Relaxed crystal structures

NaOH (Fddd), relaxed in PBE:
{"group": "Fddd", "origin": 1, "cell": {"a": 9.252, "b": 8.684, "c": 7.289}, "sites": [["Na", "16f", 0, 0.1853, 0], ["O", "16g", 0, 0, 0.231], ["H", "16g", 0, 0, 0.3638]]}

NaOH (C2/c), relaxed in PBE:
{"group": "C2/c", "cell": {"a": 7.626, "b": 9.622, "c": 4.807, "beta": 126.9}, "sites": [["Na", "8f", 0.1598, 0.1316, 0.1553], ["O", "8f", 0.2216, 0.1249, 0.7184], ["H", "8f", 0.1237, 0.3968, 0.1498]]}

NaOH (R-3), relaxed in PBE:
{"group": "R-3", "cell": {"a": 8.519, "c": 13.471}, "sites": [["Na", "18f", 0.2802, 0.0367, 0.081], ["O", "18f", 0.2568, 0.2955, 0.0953], ["H", "18f", 0.3502, 0.4219, 0.101]]}

NaNO3 (R3m), relaxed in PBE:
{"group": "R3m", "cell": {"a": 5.139, "c": 8.543}, "sites": [["Na", "3a", 0, 0, 0], ["N", "3a", 0, 0, 0.4492], ["O", "9b", 0.1418, -0.1418, 0.4471]]}

Na2SO4 (I-42d), relaxed in PBE:
{"group": "I-42d", "cell": {"a": 7.81, "c": 6.716}, "sites": [["Na", "8d", 0.212, 0.25, 0.125], ["S", "4b", 0, 0, 0.5], ["O", "16e", 0.3435, 0.5248, 0.1262]]}

Na2SO4 (I-42m), relaxed in PBE:
{"group": "I-42m", "cell": {"a": 5.451, "c": 7.859}, "sites": [["Na", "4d", 0, 0.5, 0.25], ["S", "2a", 0, 0, 0], ["O", "8i", 0.1598, 0.1598, 0.1087]]}

Na2SO4 (I-4), relaxed in PBE:
{"group": "I-4", "cell": {"a": 4.782, "c": 10.049}, "sites": [["S", "2a", 0, 0, 0], ["Na", "2b", 0, 0, 0.5], ["Na", "2c", 0, 0.5, 0.25], ["O", "8g", 0.1558, 0.2018, 0.0867]]}

Na2SeO4 (I-42d), relaxed in PBE:
{"group": "I-42d", "cell": {"a": 8.062, "c": 6.978}, "sites": [["Na", "8d", 0.1977, 0.25, 0.125], ["Se", "4b", 0, 0, 0.5], ["O", "16e", 0.3281, 0.5142, 0.1325]]}
